Relaxed point defects in K4SbBi3O12 (R-3)

Each is one defect in a periodic cell, named by the atoms that it adds and removes. Nearby atoms may have rearranged, and its site needn't be the most stable one. Unless it was free, the lattice is the bulk crystal's, which may come from another functional.

O in place of one K atom (Bi12K15O49Sb4, charge +1), loosely relaxed in r2SCAN:
80
Lattice="-5.621 -9.7359 0 -11.2421 0 0 0 -6.4906 -12.1842" pbc="T T T"
K -5.663 -9.816 -11.666
K -11.248 -9.739 -11.701
K -14.128 -14.592 -11.623
K -8.322 -14.467 -11.644
O -15.271 -12.561 -10.451
O -6.053 -14.691 -10.36
O -9.758 -12.771 -10.359
O -6.818 -11.871 -10.429
O -12.317 -11.72 -10.39
O -8.963 -9.751 -10.404
O -3.303 -9.579 -10.432
O -6.741 -7.803 -10.373
O -3.861 -6.717 -10.381
O -11.92 -14.497 -10.323
O -12.233 -7.734 -10.327
O -9.516 -6.833 -10.314
Bi -14.074 -11.286 -9.278
Bi -8.518 -11.474 -9.239
Sb -11.129 -6.484 -9.209
Bi -5.611 -6.44 -9.199
Sb -11.35 -12.966 -9.134
Bi -5.622 -13.034 -9.069
Bi -8.414 -8.185 -9.063
Bi -2.703 -7.997 -9.091
O -7.43 -12.842 -7.961
O -12.987 -12.642 -8.041
O -10.261 -11.702 -8.025
O -4.547 -11.563 -7.987
O -10.191 -7.773 -7.974
O -1.488 -6.634 -7.992
O -10.448 -4.971 -8.032
O -5.215 -4.749 -7.972
O -7.916 -9.903 -7.911
O -13.475 -9.72 -7.941
O -4.36 -7.579 -7.882
O -7.18 -7.007 -7.853
K -11.218 -9.727 -6.595
K -5.612 -9.465 -6.609
K -8.011 -4.985 -6.579
K -3.168 -5.147 -6.534
K -14.041 -11.488 -5.781
K -8.418 -11.506 -5.735
K -11.162 -6.299 -5.733
O -5.211 -7.312 -4.831
O -9.66 -3.618 -4.364
O -9.427 -9.4 -4.297
O -12.267 -8.369 -4.26
O -8.939 -6.407 -4.307
O -1.409 -4.544 -4.281
O -11.838 -11.3 -4.229
O -6.255 -11.17 -4.2
O -6.773 -4.414 -4.227
O -4.098 -3.493 -4.215
O -15.126 -9.74 -4.136
O -4.148 -6.784 -4.058
O -6.145 -8.105 -4.002
Bi -11.338 -3.247 -3.167
Bi -14.016 -8.282 -3.099
Bi -8.367 -8 -3.118
Sb -5.745 -3.154 -3.115
Bi -11.12 -9.73 -2.984
Bi -8.453 -4.76 -2.991
Sb -5.455 -9.861 -2.928
Bi -3.005 -4.673 -2.883
O -7.159 -9.37 -2.067
O -13.652 -6.475 -2.033
O -10.253 -4.578 -1.898
O -4.797 -4.464 -1.86
O -7.339 -3.316 -1.908
O -4.978 -1.735 -1.916
O -9.948 -8.436 -1.799
O -7.845 -6.427 -1.812
O -1.749 -3.442 -1.803
O -10.693 -1.703 -1.845
O -12.794 -9.321 -1.748
O -15.612 -8.713 -1.744
K -11.353 -6.578 -0.478
K -5.548 -6.616 -0.513
K -8.464 -1.503 -0.39
K -2.794 -1.411 -0.428

O in place of one K atom (Bi12K15O49Sb4, charge +3), loosely relaxed in r2SCAN:
80
Lattice="-5.621 -9.7359 0 -11.2421 0 0 0 -6.4906 -12.1842" pbc="T T T"
K -14.186 -14.633 -11.757
K -8.288 -14.535 -11.818
K -11.36 -9.726 -11.826
K -5.675 -9.7 -11.597
O -9.023 -9.874 -10.525
O -3.806 -6.762 -10.497
O -6.083 -14.656 -10.408
O -15.236 -12.602 -10.438
O -6.8 -11.813 -10.441
O -3.34 -9.595 -10.402
O -9.584 -6.888 -10.374
O -11.987 -14.477 -10.299
O -9.749 -12.931 -10.291
O -12.306 -11.676 -10.346
O -12.227 -7.779 -10.32
O -6.802 -7.738 -9.814
Bi -8.517 -11.567 -9.271
Bi -14.101 -11.298 -9.25
Sb -11.214 -6.438 -9.256
Bi -5.394 -6.289 -9.307
Bi -8.691 -8.353 -9.178
Bi -5.611 -13.009 -9.103
Sb -11.381 -12.909 -9.102
Bi -2.688 -8.045 -9.098
O -10.535 -4.983 -8.068
O -7.409 -12.823 -7.977
O -12.991 -12.621 -7.995
O -10.247 -11.665 -8.045
O -4.549 -11.587 -7.964
O -7.982 -9.87 -7.963
O -10.237 -7.709 -7.954
O -1.555 -6.612 -8.044
O -13.498 -9.721 -7.915
O -4.397 -7.514 -7.939
O -5.26 -4.726 -7.927
K -5.589 -9.452 -6.569
K -8.399 -4.864 -6.649
K -11.225 -9.773 -6.529
K -3.084 -5.042 -6.534
O -6.248 -6.422 -6.038
K -8.397 -11.501 -5.718
K -14.06 -11.335 -5.668
K -11.316 -6.439 -5.686
O -5.896 -6.089 -4.885
O -6.492 -4.909 -4.479
O -8.971 -6.529 -4.37
O -9.536 -3.663 -4.352
O -6.224 -11.173 -4.277
O -9.566 -9.557 -4.3
O -12.359 -8.492 -4.306
O -3.419 -6.445 -4.273
O -12.478 -4.5 -4.345
O -11.804 -11.476 -4.209
O -15.24 -9.546 -4.206
O -6.55 -8.414 -4.203
O -3.998 -3.537 -4.209
Bi -8.381 -8.222 -3.181
Bi -11.319 -3.172 -3.209
Bi -14.104 -8.146 -3.137
Bi -11.257 -9.74 -2.988
Sb -5.589 -9.737 -3.001
Bi -8.622 -4.974 -2.985
Bi -2.841 -4.867 -2.963
Sb -5.504 -3.157 -3.03
O -7.246 -3.588 -2.232
O -7.242 -9.483 -1.914
O -4.551 -8.481 -1.874
O -10.042 -8.44 -1.864
O -7.865 -6.553 -1.883
O -10.269 -4.513 -1.852
O -1.715 -3.483 -1.872
O -10.659 -1.6 -1.942
O -12.958 -9.385 -1.806
O -13.557 -6.54 -1.812
O -4.624 -4.46 -1.839
O -5.12 -1.701 -1.781
K -8.437 -1.724 -0.623
K -11.297 -6.564 -0.457
K -5.58 -6.494 -0.525
K -2.813 -1.565 -0.496

O in place of one K atom (Bi12K15O49Sb4, charge -1), loosely relaxed in r2SCAN:
80
Lattice="-5.621 -9.7359 0 -11.2421 0 0 0 -6.4906 -12.1842" pbc="T T T"
K -14.096 -14.641 -11.712
K -8.297 -14.546 -11.749
K -11.274 -9.691 -11.741
K -5.639 -9.749 -11.701
O -8.978 -9.81 -10.45
O -3.838 -6.761 -10.451
O -11.889 -14.429 -10.372
O -6.701 -11.801 -10.351
O -3.32 -9.647 -10.385
O -6.809 -7.737 -10.412
O -9.611 -6.834 -10.355
O -6.118 -14.662 -10.286
O -9.668 -12.789 -10.345
O -15.185 -12.666 -10.346
O -12.251 -11.659 -10.329
O -12.279 -7.74 -10.322
Bi -5.561 -6.403 -9.308
Bi -8.45 -11.484 -9.224
Bi -14.032 -11.322 -9.208
Sb -11.193 -6.49 -9.193
Sb -11.282 -12.944 -9.136
Bi -8.506 -8.22 -9.147
Bi -2.733 -8.038 -9.09
Bi -5.575 -13.042 -8.998
O -12.897 -12.649 -7.992
O -10.197 -11.686 -8.022
O -10.281 -7.84 -8.018
O -4.451 -7.662 -7.966
O -1.559 -6.647 -7.991
O -10.478 -5.027 -7.982
O -5.107 -4.749 -8.045
O -7.384 -12.814 -7.91
O -4.481 -11.603 -7.894
O -7.859 -9.87 -7.949
O -13.445 -9.719 -7.909
O -7.361 -6.746 -7.919
O -7.059 -7.187 -6.634
K -11.187 -9.782 -6.509
K -3.185 -5.123 -6.453
K -5.609 -9.4 -6.431
K -8.15 -4.829 -6.383
K -8.368 -11.457 -5.658
K -11.225 -6.425 -5.655
K -14.038 -11.326 -5.636
O -9.511 -9.441 -4.275
O -12.327 -8.467 -4.262
O -12.449 -4.52 -4.267
O -11.804 -11.392 -4.194
O -6.246 -11.192 -4.161
O -3.425 -6.483 -4.217
O -9.051 -6.397 -4.173
O -6.683 -4.488 -4.158
O -9.519 -3.53 -4.248
O -3.971 -3.489 -4.162
O -15.227 -9.587 -4.111
O -6.519 -8.397 -4.113
Bi -14.075 -8.146 -3.083
Bi -8.338 -8.079 -3.123
Bi -11.268 -3.194 -3.108
Sb -5.618 -3.22 -3.075
Bi -11.185 -9.748 -2.965
Sb -5.611 -9.723 -2.916
Bi -2.875 -4.858 -2.942
Bi -8.384 -4.802 -2.918
O -4.995 -1.73 -1.864
O -12.899 -9.374 -1.776
O -7.245 -9.404 -1.818
O -4.502 -8.512 -1.785
O -10.006 -8.433 -1.806
O -13.558 -6.528 -1.757
O -7.817 -6.48 -1.766
O -4.643 -4.487 -1.836
O -10.127 -4.437 -1.772
O -1.673 -3.559 -1.779
O -7.21 -3.401 -1.835
O -10.729 -1.571 -1.817
K -11.234 -6.488 -0.501
K -5.538 -6.515 -0.455
K -8.49 -1.578 -0.497
K -2.789 -1.569 -0.48

O in place of one K atom (Bi12K15O49Sb4, charge +2, atomic moments summing to 0.8 μB), loosely relaxed in r2SCAN:
80
Lattice="-5.621 -9.7359 0 -11.2421 0 0 0 -6.4906 -12.1842" pbc="T T T"
K -8.292 -14.512 -11.861
K -14.169 -14.649 -11.767
K -11.342 -9.75 -11.845
K -5.715 -9.718 -11.702
O -9.003 -9.85 -10.535
O -3.78 -6.76 -10.518
O -6.135 -14.679 -10.366
O -11.965 -14.464 -10.352
O -15.25 -12.654 -10.414
O -6.784 -11.813 -10.435
O -12.337 -11.674 -10.373
O -3.383 -9.62 -10.408
O -9.752 -12.876 -10.345
O -12.22 -7.819 -10.294
O -9.603 -6.87 -10.348
O -6.818 -7.698 -9.865
Bi -8.51 -11.552 -9.286
Bi -14.121 -11.32 -9.254
Bi -5.382 -6.276 -9.348
Bi -8.68 -8.34 -9.178
Sb -11.235 -6.458 -9.224
Bi -5.635 -13.029 -9.08
Sb -11.376 -12.896 -9.146
Bi -2.71 -8.074 -9.108
O -10.262 -11.632 -8.088
O -7.441 -12.825 -7.973
O -12.991 -12.653 -8.027
O -4.56 -11.606 -7.954
O -7.955 -9.862 -7.977
O -4.433 -7.532 -7.977
O -1.578 -6.655 -8.023
O -10.556 -5 -8.036
O -5.214 -4.703 -7.995
O -13.519 -9.744 -7.918
O -10.229 -7.722 -7.938
K -8.373 -4.919 -6.618
K -11.248 -9.783 -6.506
K -5.558 -9.45 -6.531
K -3.121 -5.067 -6.502
O -6.138 -6.288 -5.843
K -8.384 -11.485 -5.688
K -14.057 -11.386 -5.661
K -11.319 -6.465 -5.638
O -5.787 -5.773 -4.757
O -6.664 -4.538 -4.413
O -6.208 -11.236 -4.278
O -9.555 -9.526 -4.317
O -12.344 -8.519 -4.286
O -8.978 -6.499 -4.343
O -3.34 -6.514 -4.301
O -12.483 -4.532 -4.338
O -9.537 -3.654 -4.346
O -11.813 -11.439 -4.221
O -15.224 -9.601 -4.19
O -6.566 -8.495 -4.241
O -3.988 -3.529 -4.215
Bi -8.353 -8.186 -3.205
Bi -11.312 -3.225 -3.194
Bi -14.091 -8.179 -3.124
Sb -5.572 -3.196 -3.098
Bi -11.215 -9.758 -2.982
Sb -5.605 -9.771 -3.015
Bi -8.526 -4.923 -2.993
Bi -2.882 -4.903 -2.986
O -7.274 -3.485 -2.095
O -7.237 -9.461 -1.909
O -4.537 -8.548 -1.865
O -10.006 -8.441 -1.863
O -7.793 -6.531 -1.901
O -10.217 -4.528 -1.853
O -4.703 -4.534 -1.918
O -1.719 -3.565 -1.858
O -10.729 -1.627 -1.913
O -12.912 -9.381 -1.78
O -13.623 -6.557 -1.779
O -5.067 -1.745 -1.838
K -8.511 -1.652 -0.624
K -11.31 -6.561 -0.529
K -5.545 -6.545 -0.532
K -2.787 -1.579 -0.535

O in place of one Bi atom (Bi11K16O49Sb4, charge +1, atomic moments summing to 1.7 μB), loosely relaxed in r2SCAN:
80
Lattice="-5.621 -9.7359 0 -11.2421 0 0 0 -6.4906 -12.1842" pbc="T T T"
K -5.689 -9.836 -11.818
K -13.982 -14.682 -11.711
K -11.02 -9.647 -11.675
K -8.673 -14.521 -11.592
O -11.608 -14.393 -10.61
O -15.239 -12.729 -10.389
O -9.78 -12.247 -10.412
O -6.711 -11.791 -10.351
O -12.407 -11.495 -10.447
O -12.433 -7.769 -10.363
O -6.426 -7.67 -10.388
O -4.237 -7.05 -10.431
O -6.266 -14.716 -10.318
O -8.598 -9.521 -10.342
O -9.59 -6.824 -10.294
O -3.565 -9.647 -10.248
O -5.472 -6.901 -9.804
Sb -11.422 -12.924 -9.504
Sb -11.268 -6.536 -9.253
Bi -14.138 -11.369 -9.224
Bi -8.364 -11.319 -9.159
Bi -5.624 -13.109 -9.054
Bi -2.767 -8.141 -8.995
Bi -8.476 -8.025 -8.861
O -12.889 -12.745 -8.19
O -10.424 -7.89 -8.05
O -1.646 -6.673 -8.026
O -10.599 -5.095 -8.017
O -10.265 -13.293 -7.919
O -7.321 -12.712 -7.888
O -4.468 -11.762 -7.867
O -13.447 -9.818 -7.893
O -9.996 -11.86 -7.722
O -8.095 -9.815 -7.72
O -7.326 -6.919 -7.692
O -4.322 -7.671 -7.583
K -8.406 -4.787 -6.566
K -11.166 -9.84 -6.482
K -5.71 -9.759 -6.486
K -2.896 -4.936 -6.507
K -14.004 -11.366 -5.593
K -11.217 -6.518 -5.622
K -5.75 -6.483 -5.597
K -8.409 -11.455 -5.509
O -9.543 -9.43 -4.268
O -12.346 -8.535 -4.292
O -3.412 -6.517 -4.303
O -8.928 -6.45 -4.262
O -12.442 -4.567 -4.267
O -9.557 -3.591 -4.295
O -11.764 -11.428 -4.239
O -6.25 -11.237 -4.159
O -15.284 -9.591 -4.185
O -6.712 -4.492 -4.245
O -3.996 -3.597 -4.228
O -6.579 -8.468 -4.146
Bi -14.092 -8.196 -3.141
Bi -8.374 -8.121 -3.077
Sb -5.618 -3.259 -3.125
Bi -11.272 -3.229 -3.103
Bi -11.204 -9.794 -2.966
Bi -2.88 -4.912 -2.967
Bi -8.397 -4.825 -2.972
Sb -5.627 -9.763 -2.929
O -4.683 -4.572 -1.904
O -7.222 -3.419 -1.915
O -4.97 -1.789 -1.902
O -12.929 -9.424 -1.812
O -7.252 -9.43 -1.814
O -10.05 -8.469 -1.79
O -4.51 -8.541 -1.835
O -13.608 -6.592 -1.81
O -7.893 -6.494 -1.76
O -10.086 -4.417 -1.78
O -1.665 -3.64 -1.774
O -10.727 -1.596 -1.821
K -11.291 -6.416 -0.704
K -5.612 -6.628 -0.475
K -2.761 -1.651 -0.496
K -8.462 -1.592 -0.51

O in place of one Bi atom (Bi11K16O49Sb4, charge +3), loosely relaxed in r2SCAN:
80
Lattice="-5.621 -9.7359 0 -11.2421 0 0 0 -6.4906 -12.1842" pbc="T T T"
K -5.556 -9.867 -11.875
K -11.182 -9.665 -11.726
K -13.874 -14.649 -11.639
K -8.51 -14.601 -11.64
O -12.328 -11.7 -10.39
O -6.653 -11.73 -10.356
O -3.336 -9.73 -10.387
O -8.785 -9.538 -10.371
O -12.404 -7.715 -10.406
O -4.243 -7.069 -10.445
O -6.237 -14.668 -10.327
O -15.183 -12.78 -10.325
O -9.689 -12.542 -10.307
O -9.608 -6.775 -10.307
O -6.282 -7.985 -10.146
O -5.366 -7.177 -9.579
O -11.692 -14.588 -9.509
Bi -14.098 -11.4 -9.197
Bi -8.323 -11.242 -9.201
Sb -11.294 -6.494 -9.248
Sb -11.202 -12.547 -9.055
Bi -2.734 -8.177 -9.079
Bi -5.639 -13.085 -9.036
Bi -8.527 -7.999 -8.905
O -5.087 -4.746 -8.51
O -4.618 -7.909 -8.144
O -1.709 -6.683 -8.055
O -10.436 -7.841 -8.041
O -7.452 -6.589 -7.959
O -10.704 -5.067 -7.966
O -7.376 -12.631 -7.906
O -12.766 -12.535 -7.91
O -10.074 -11.475 -7.931
O -13.497 -9.806 -7.885
O -4.433 -11.799 -7.846
O -7.857 -9.692 -7.826
K -2.939 -4.876 -6.578
K -8.508 -4.672 -6.562
K -5.588 -9.81 -6.471
K -11.26 -9.708 -6.428
K -5.756 -6.501 -5.759
K -8.458 -11.368 -5.584
K -13.98 -11.33 -5.566
K -11.241 -6.495 -5.608
O -3.416 -6.52 -4.308
O -8.93 -6.421 -4.276
O -12.458 -4.529 -4.314
O -6.718 -4.478 -4.29
O -3.996 -3.581 -4.282
O -9.57 -3.545 -4.299
O -11.747 -11.396 -4.243
O -6.293 -11.193 -4.155
O -15.28 -9.568 -4.157
O -9.551 -9.395 -4.244
O -12.343 -8.51 -4.24
O -6.568 -8.426 -4.151
Sb -5.612 -3.252 -3.172
Bi -14.081 -8.179 -3.1
Bi -8.38 -8.082 -3.079
Bi -11.295 -3.207 -3.132
Bi -2.877 -4.902 -3.009
Bi -8.406 -4.796 -2.994
Bi -11.2 -9.778 -2.932
Sb -5.632 -9.733 -2.93
O -4.688 -4.581 -1.968
O -7.207 -3.405 -1.951
O -4.953 -1.801 -1.926
O -12.917 -9.416 -1.76
O -7.239 -9.37 -1.809
O -10.041 -8.459 -1.754
O -4.497 -8.547 -1.798
O -13.573 -6.562 -1.81
O -7.907 -6.459 -1.765
O -10.111 -4.407 -1.809
O -1.682 -3.627 -1.808
O -10.762 -1.579 -1.831
K -11.234 -6.388 -0.602
K -5.591 -6.606 -0.475
K -8.507 -1.628 -0.527
K -2.746 -1.616 -0.547

O in place of one Bi atom (Bi11K16O49Sb4, charge -1, atomic moments summing to 1.7 μB), loosely relaxed in r2SCAN:
80
Lattice="-5.621 -9.7359 0 -11.2421 0 0 0 -6.4906 -12.1842" pbc="T T T"
K -5.574 -9.74 -11.764
K -13.855 -14.728 -11.585
K -11.192 -9.551 -11.582
K -8.778 -14.789 -11.412
O -4.499 -7.295 -10.588
O -11.54 -14.319 -10.479
O -9.531 -12.471 -10.453
O -6.722 -7.644 -10.513
O -15.152 -12.77 -10.356
O -12.189 -11.609 -10.375
O -8.789 -9.529 -10.369
O -6.328 -14.604 -10.278
O -6.583 -11.625 -10.28
O -3.359 -9.74 -10.303
O -1.387 -7.631 -10.347
O -9.762 -6.797 -10.35
O -5.656 -7.008 -9.902
Sb -11.136 -12.915 -9.232
Bi -13.945 -11.427 -9.228
Bi -8.369 -11.298 -9.193
Sb -11.391 -6.475 -9.232
Bi -5.573 -13.03 -9.023
Bi -2.867 -8.177 -8.869
Bi -8.586 -7.995 -8.927
O -4.82 -4.71 -8.242
O -12.767 -12.743 -8.066
O -10.526 -7.888 -8.102
O -10.121 -11.68 -8.03
O -1.67 -6.653 -7.96
O -10.646 -5.058 -7.994
O -7.288 -12.616 -7.857
O -13.299 -9.869 -7.92
O -15.575 -11.783 -7.846
O -8.01 -9.754 -7.811
O -4.387 -7.929 -7.651
O -7.612 -6.788 -7.728
K -2.891 -4.875 -6.562
K -8.467 -4.69 -6.571
K -11.129 -9.828 -6.522
K -5.688 -9.827 -6.524
K -5.695 -6.44 -5.959
K -13.957 -11.29 -5.651
K -11.238 -6.538 -5.683
K -8.478 -11.417 -5.631
O -9.543 -9.406 -4.263
O -12.363 -8.541 -4.29
O -3.43 -6.502 -4.283
O -12.411 -4.565 -4.254
O -9.529 -3.496 -4.262
O -11.748 -11.433 -4.242
O -6.324 -11.209 -4.15
O -15.296 -9.604 -4.159
O -6.585 -8.396 -4.156
O -9.005 -6.398 -4.229
O -6.682 -4.524 -4.23
O -3.959 -3.572 -4.219
Bi -14.103 -8.189 -3.126
Bi -8.389 -8.075 -3.077
Sb -5.593 -3.264 -3.127
Bi -11.277 -3.187 -3.098
Bi -11.208 -9.789 -2.967
Bi -2.863 -4.916 -2.965
Bi -8.393 -4.787 -2.965
Sb -5.662 -9.718 -2.944
O -4.661 -4.571 -1.896
O -7.191 -3.4 -1.91
O -4.936 -1.78 -1.921
O -12.954 -9.46 -1.823
O -7.282 -9.398 -1.823
O -4.542 -8.489 -1.844
O -10.08 -8.434 -1.796
O -13.528 -6.595 -1.817
O -7.889 -6.461 -1.763
O -10.086 -4.363 -1.767
O -1.67 -3.621 -1.774
O -10.775 -1.546 -1.817
K -11.219 -6.35 -0.536
K -8.521 -1.625 -0.496
K -2.762 -1.642 -0.47
K -5.64 -6.607 -0.386

O in place of one Bi atom (Bi11K16O49Sb4, charge -3), loosely relaxed in r2SCAN:
80
Lattice="-5.621 -9.7359 0 -11.2421 0 0 0 -6.4906 -12.1842" pbc="T T T"
K -14.097 -14.719 -11.726
K -8.503 -14.803 -11.629
K -11.18 -9.784 -11.473
K -5.66 -9.277 -11.419
O -3.911 -7.205 -10.7
O -3.288 -9.898 -10.487
O -8.7 -9.551 -10.439
O -12.371 -7.794 -10.384
O -6.947 -7.07 -10.395
O -6.236 -14.651 -10.314
O -15.139 -12.847 -10.312
O -9.568 -12.771 -10.311
O -12.186 -11.955 -10.347
O -6.592 -11.666 -10.341
O -9.699 -6.794 -10.311
O -11.988 -14.536 -10.216
O -6.012 -6.181 -9.824
Bi -8.392 -11.311 -9.271
Bi -13.95 -11.43 -9.238
Sb -11.356 -6.557 -9.249
Bi -2.969 -8.097 -9.143
Bi -5.579 -13.069 -9.034
Sb -11.141 -13.01 -8.971
Bi -8.48 -7.949 -8.893
O -10.189 -11.433 -8.165
O -13.347 -9.786 -8.059
O -10.437 -7.897 -8.067
O -1.694 -6.691 -8.075
O -10.669 -5.087 -7.977
O -12.803 -12.606 -7.896
O -7.33 -12.636 -7.916
O -15.621 -11.788 -7.859
O -7.902 -9.786 -7.896
O -4.427 -8.02 -7.782
O -4.898 -4.517 -7.74
O -7.698 -6.916 -7.398
K -11.265 -9.789 -6.569
K -5.673 -9.797 -6.555
K -2.748 -4.938 -6.566
K -8.437 -4.688 -6.55
K -5.584 -6.429 -6.058
K -8.518 -11.417 -5.728
K -13.967 -11.257 -5.702
K -11.182 -6.584 -5.727
O -9.568 -9.405 -4.316
O -12.38 -8.543 -4.305
O -3.419 -6.498 -4.284
O -12.358 -4.602 -4.263
O -11.763 -11.452 -4.208
O -6.318 -11.249 -4.172
O -15.295 -9.619 -4.166
O -6.579 -8.42 -4.197
O -9.005 -6.368 -4.224
O -6.611 -4.551 -4.155
O -9.457 -3.48 -4.226
O -3.905 -3.515 -4.163
Bi -14.116 -8.194 -3.134
Bi -8.391 -8.076 -3.142
Sb -5.553 -3.252 -3.065
Bi -11.232 -3.22 -3.1
Bi -11.214 -9.781 -2.979
Sb -5.674 -9.742 -2.976
Bi -2.821 -4.917 -2.966
Bi -8.34 -4.8 -2.925
O -7.316 -9.443 -1.895
O -4.589 -8.477 -1.871
O -10.089 -8.391 -1.858
O -4.586 -4.528 -1.85
O -4.93 -1.738 -1.886
O -12.97 -9.468 -1.831
O -13.522 -6.615 -1.817
O -7.834 -6.512 -1.777
O -12.824 -3.701 -1.762
O -7.152 -3.405 -1.844
O -10.761 -1.554 -1.838
O -10.055 -4.418 -1.748
K -11.216 -6.462 -0.456
K -2.648 -1.738 -0.493
K -8.561 -1.615 -0.463
K -5.59 -6.457 -0.373

O in place of one Bi atom (Bi11K16O49Sb4, charge +2, atomic moments summing to 0.9 μB), loosely relaxed in r2SCAN:
80
Lattice="-5.621 -9.7359 0 -11.2421 0 0 0 -6.4906 -12.1842" pbc="T T T"
K -5.632 -9.921 -11.911
K -11.06 -9.615 -11.769
K -13.995 -14.661 -11.688
K -8.47 -14.525 -11.676
O -9.722 -12.398 -10.38
O -6.655 -11.78 -10.355
O -12.381 -11.439 -10.39
O -6.21 -7.816 -10.402
O -4.074 -6.967 -10.446
O -6.172 -14.709 -10.346
O -15.184 -12.734 -10.337
O -8.683 -9.533 -10.322
O -12.375 -7.774 -10.347
O -9.547 -6.83 -10.265
O -3.575 -9.615 -10.231
O -11.594 -14.381 -10.036
O -5.36 -7.084 -9.756
Sb -11.254 -12.41 -9.156
Bi -14.18 -11.318 -9.186
Bi -8.303 -11.286 -9.175
Sb -11.237 -6.533 -9.249
Bi -5.624 -13.119 -9.039
Bi -2.736 -8.092 -9.005
Bi -8.493 -8.045 -8.807
O -5.323 -4.724 -8.845
O -12.831 -12.585 -8.044
O -10.415 -7.878 -8.004
O -1.621 -6.615 -8.04
O -10.585 -5.084 -8.007
O -7.414 -12.774 -7.947
O -10.086 -11.546 -7.91
O -13.469 -9.784 -7.871
O -4.499 -11.767 -7.837
O -7.86 -9.803 -7.767
O -7.311 -6.826 -7.81
O -4.297 -7.624 -7.629
K -3.076 -4.96 -6.586
K -8.411 -4.772 -6.573
K -11.242 -9.739 -6.369
K -5.583 -9.719 -6.423
K -8.422 -11.433 -5.558
K -5.817 -6.513 -5.579
K -11.238 -6.45 -5.588
K -14.026 -11.397 -5.549
O -8.906 -6.48 -4.282
O -3.436 -6.536 -4.307
O -12.515 -4.516 -4.334
O -6.763 -4.453 -4.3
O -9.617 -3.639 -4.334
O -4.046 -3.589 -4.288
O -11.796 -11.38 -4.224
O -6.265 -11.218 -4.156
O -9.537 -9.453 -4.218
O -12.322 -8.476 -4.213
O -15.258 -9.6 -4.135
O -6.562 -8.474 -4.112
Sb -5.655 -3.244 -3.168
Bi -14.087 -8.186 -3.095
Bi -8.366 -8.131 -3.058
Bi -11.312 -3.235 -3.136
Bi -2.916 -4.902 -3.019
Bi -8.426 -4.833 -2.999
Bi -11.203 -9.781 -2.913
Sb -5.618 -9.773 -2.899
O -4.722 -4.583 -1.972
O -7.255 -3.424 -1.947
O -4.993 -1.809 -1.899
O -7.235 -9.42 -1.776
O -4.492 -8.572 -1.781
O -13.624 -6.554 -1.798
O -7.876 -6.481 -1.775
O -10.142 -4.469 -1.825
O -1.701 -3.645 -1.807
O -10.732 -1.629 -1.827
O -12.909 -9.389 -1.735
O -10.035 -8.462 -1.737
K -11.303 -6.412 -0.615
K -5.573 -6.613 -0.512
K -2.772 -1.655 -0.51
K -8.471 -1.603 -0.528

O in place of one Bi atom (Bi11K16O49Sb4, charge -2, atomic moments summing to 0.9 μB), loosely relaxed in r2SCAN:
80
Lattice="-5.621 -9.7359 0 -11.2421 0 0 0 -6.4906 -12.1842" pbc="T T T"
K -5.63 -9.666 -11.684
K -13.874 -14.749 -11.607
K -11.207 -9.576 -11.497
K -8.738 -14.838 -11.442
O -11.571 -14.296 -10.572
O -6.761 -7.561 -10.465
O -4.453 -7.258 -10.484
O -15.138 -12.796 -10.365
O -9.493 -12.596 -10.407
O -12.134 -11.723 -10.365
O -8.764 -9.551 -10.412
O -1.398 -7.625 -10.384
O -9.754 -6.804 -10.373
O -6.313 -14.616 -10.287
O -6.583 -11.643 -10.296
O -3.349 -9.781 -10.345
O -5.674 -6.778 -9.936
Bi -13.902 -11.444 -9.252
Sb -11.393 -6.51 -9.257
Bi -8.383 -11.301 -9.213
Sb -11.088 -13.044 -9.133
Bi -5.564 -13.033 -9.034
Bi -8.523 -7.986 -8.962
Bi -2.936 -8.17 -8.909
O -10.498 -7.915 -8.152
O -12.785 -12.77 -8.056
O -10.144 -11.598 -8.077
O -13.27 -9.854 -7.986
O -1.676 -6.687 -7.987
O -10.658 -5.077 -8.009
O -4.833 -4.686 -8.022
O -7.266 -12.594 -7.859
O -15.558 -11.787 -7.867
O -7.98 -9.749 -7.842
O -7.696 -6.812 -7.619
O -4.328 -8.024 -7.519
K -11.138 -9.807 -6.562
K -2.819 -4.878 -6.562
K -8.483 -4.674 -6.565
K -5.717 -9.869 -6.53
K -5.666 -6.376 -6.072
K -8.511 -11.422 -5.674
K -13.953 -11.244 -5.691
K -11.234 -6.562 -5.726
O -9.56 -9.401 -4.282
O -12.384 -8.539 -4.306
O -3.44 -6.489 -4.275
O -9.514 -3.467 -4.251
O -11.755 -11.44 -4.235
O -15.31 -9.615 -4.155
O -6.601 -8.395 -4.167
O -9.039 -6.38 -4.226
O -12.385 -4.583 -4.237
O -6.664 -4.53 -4.206
O -3.941 -3.547 -4.184
O -6.347 -11.216 -4.146
Bi -14.124 -8.187 -3.134
Bi -8.406 -8.064 -3.098
Sb -5.587 -3.258 -3.102
Bi -11.272 -3.183 -3.089
Bi -11.226 -9.781 -2.981
Sb -5.681 -9.714 -2.952
Bi -2.849 -4.912 -2.953
Bi -8.384 -4.781 -2.964
O -4.574 -8.468 -1.857
O -4.641 -4.548 -1.867
O -7.187 -3.399 -1.891
O -4.955 -1.755 -1.906
O -12.98 -9.471 -1.843
O -7.312 -9.408 -1.842
O -10.099 -8.418 -1.819
O -13.52 -6.604 -1.819
O -7.881 -6.465 -1.775
O -10.068 -4.344 -1.759
O -1.659 -3.622 -1.762
O -10.784 -1.534 -1.817
K -11.193 -6.334 -0.529
K -2.778 -1.666 -0.455
K -8.538 -1.627 -0.486
K -5.643 -6.581 -0.367
